Relaxed crystal structures

Sc2NbB5 (Cmcm), relaxed in r2SCAN:
{"group": "Cmcm", "cell": {"a": 3.459, "b": 30.527, "c": 3.131}, "sites": [["Sc", "4c", 0, 0.4553, 0.25], ["Sc", "4c", 0, 0.6345, 0.25], ["Nb", "4c", 0, 0.28, 0.25], ["B", "4c", 0, 0.0149, 0.25], ["B", "4c", 0, 0.0744, 0.25], ["B", "4c", 0, 0.8961, 0.25], ["B", "4c", 0, 0.8363, 0.25], ["B", "4c", 0, 0.1956, 0.25]]}

Sc3NbBe4Si4 (P-3m1), relaxed in r2SCAN:
{"group": "P-3m1", "cell": {"a": 3.72, "c": 14.429}, "sites": [["Nb", "1a", 0, 0, 0], ["Sc", "1b", 0, 0, 0.5], ["Sc", "2c", 0, 0, 0.2429], ["Be", "2d", "1/3", "2/3", 0.1111], ["Si", "2d", "1/3", "2/3", 0.8798], ["Si", "2d", "1/3", "2/3", 0.372], ["Be", "2d", "1/3", "2/3", 0.6294]]}

Sc4AlB6 (Cmmm), relaxed in r2SCAN:
{"group": "Cmmm", "cell": {"a": 3.156, "b": 22.731, "c": 3.552}, "sites": [["Al", "2a", 0, 0, 0], ["Sc", "4j", 0, 0.4271, 0.5], ["Sc", "4j", 0, 0.1898, 0.5], ["B", "4i", 0, 0.1122, 0], ["B", "4i", 0, 0.3495, 0], ["B", "4i", 0, 0.2697, 0]]}

Sc3BeB5 (P-62m), relaxed in r2SCAN:
{"group": "P-62m", "cell": {"a": 5.589, "c": 3.528}, "sites": [["Sc", "3f", 0.6605, 0, 0], ["Be", "1b", 0, 0, 0.5], ["B", "2d", "1/3", "2/3", 0.5], ["B", "3g", 0.3499, 0, 0.5]]}

Sc2VB5 (Cmcm), relaxed in r2SCAN:
{"group": "Cmcm", "cell": {"a": 3.393, "b": 29.784, "c": 3.086}, "sites": [["Sc", "4c", 0, 0.454, 0.25], ["Sc", "4c", 0, 0.6387, 0.25], ["V", "4c", 0, 0.2776, 0.25], ["B", "4c", 0, 0.0153, 0.25], ["B", "4c", 0, 0.0767, 0.25], ["B", "4c", 0, 0.8932, 0.25], ["B", "4c", 0, 0.8313, 0.25], ["B", "4c", 0, 0.2009, 0.25]]}

Sc4NiB6 (Cmmm), relaxed in r2SCAN:
{"group": "Cmmm", "cell": {"a": 3.142, "b": 22.163, "c": 3.501}, "sites": [["Ni", "2a", 0, 0, 0], ["Sc", "4j", 0, 0.4332, 0.5], ["Sc", "4j", 0, 0.1886, 0.5], ["B", "4i", 0, 0.1073, 0], ["B", "4i", 0, 0.3524, 0], ["B", "4i", 0, 0.2704, 0]]}

Sc4BeB6 (Cmmm), relaxed in r2SCAN:
{"group": "Cmmm", "cell": {"a": 3.135, "b": 22.222, "c": 3.526}, "sites": [["Be", "2a", 0, 0, 0], ["Sc", "4j", 0, 0.4326, 0.5], ["Sc", "4j", 0, 0.1886, 0.5], ["B", "4i", 0, 0.1092, 0], ["B", "4i", 0, 0.352, 0], ["B", "4i", 0, 0.2701, 0]]}

Sc4MgB6 (Cmmm), relaxed in r2SCAN:
{"group": "Cmmm", "cell": {"a": 3.161, "b": 24.303, "c": 3.523}, "sites": [["Mg", "2a", 0, 0, 0], ["Sc", "4j", 0, 0.4164, 0.5], ["Sc", "4j", 0, 0.1935, 0.5], ["B", "4i", 0, 0.121, 0], ["B", "4i", 0, 0.3432, 0], ["B", "4i", 0, 0.2684, 0]]}

Sc2MoB5 (Cmcm), relaxed in r2SCAN:
{"group": "Cmcm", "cell": {"a": 3.406, "b": 30.083, "c": 3.114}, "sites": [["Sc", "4c", 0, 0.4542, 0.25], ["Sc", "4c", 0, 0.6369, 0.25], ["Mo", "4c", 0, 0.2783, 0.25], ["B", "4c", 0, 0.0151, 0.25], ["B", "4c", 0, 0.0755, 0.25], ["B", "4c", 0, 0.8945, 0.25], ["B", "4c", 0, 0.8339, 0.25], ["B", "4c", 0, 0.1979, 0.25]]}

Sc3NbB6 (Amm2), relaxed in r2SCAN:
{"group": "Amm2", "cell": {"a": 3.142, "b": 3.484, "c": 19.932}, "sites": [["Sc", "2b", 0.5, 0, 0.5696], ["Sc", "2a", 0, 0, 0.4319], ["Sc", "2b", 0.5, 0, 0.2957], ["Nb", "2a", 0, 0, 0.6989], ["B", "2a", 0, 0, 0.0222], ["B", "2a", 0, 0, 0.1147], ["B", "2a", 0, 0, 0.8407], ["B", "2b", 0.5, 0, 0.1635], ["B", "2b", 0.5, 0, 0.977], ["B", "2b", 0.5, 0, 0.8861]]}

Sc2B3 (Cmcm), relaxed in r2SCAN:
{"group": "Cmcm", "cell": {"a": 3.539, "b": 20.401, "c": 3.157}, "sites": [["Sc", "4c", 0, 0.0671, 0.25], ["Sc", "4c", 0, 0.8043, 0.25], ["B", "4c", 0, 0.3888, 0.25], ["B", "4c", 0, 0.478, 0.25], ["B", "4c", 0, 0.6555, 0.25]]}

Sc2NbB5 (Cmcm), relaxed in r2SCAN:
{"group": "Cmcm", "cell": {"a": 3.426, "b": 31.168, "c": 3.114}, "sites": [["Sc", "4c", 0, 0.4562, 0.25], ["Nb", "4c", 0, 0.6306, 0.25], ["Sc", "4c", 0, 0.2837, 0.25], ["B", "4c", 0, 0.0143, 0.25], ["B", "4c", 0, 0.0723, 0.25], ["B", "4c", 0, 0.8988, 0.25], ["B", "4c", 0, 0.841, 0.25], ["B", "4c", 0, 0.1872, 0.25]]}

Sc2NbB5 (Pmma), relaxed in r2SCAN:
{"group": "Pmma", "cell": {"a": 3.14, "b": 3.456, "c": 30.501}, "sites": [["Sc", "2e", 0.25, 0, 0.8135], ["Sc", "2e", 0.25, 0, 0.2762], ["Sc", "2e", 0.25, 0, 0.6344], ["Sc", "2e", 0.25, 0, 0.4553], ["Nb", "2f", 0.25, 0.5, 0.9587], ["Nb", "2e", 0.25, 0, 0.1009], ["B", "2e", 0.25, 0, 0.0169], ["B", "2f", 0.25, 0.5, 0.8746], ["B", "2f", 0.25, 0.5, 0.1572], ["B", "2f", 0.25, 0.5, 0.2172], ["B", "2f", 0.25, 0.5, 0.7533], ["B", "2f", 0.25, 0.5, 0.6938], ["B", "2f", 0.25, 0.5, 0.336], ["B", "2f", 0.25, 0.5, 0.3957], ["B", "2f", 0.25, 0.5, 0.5746], ["B", "2f", 0.25, 0.5, 0.5149]]}
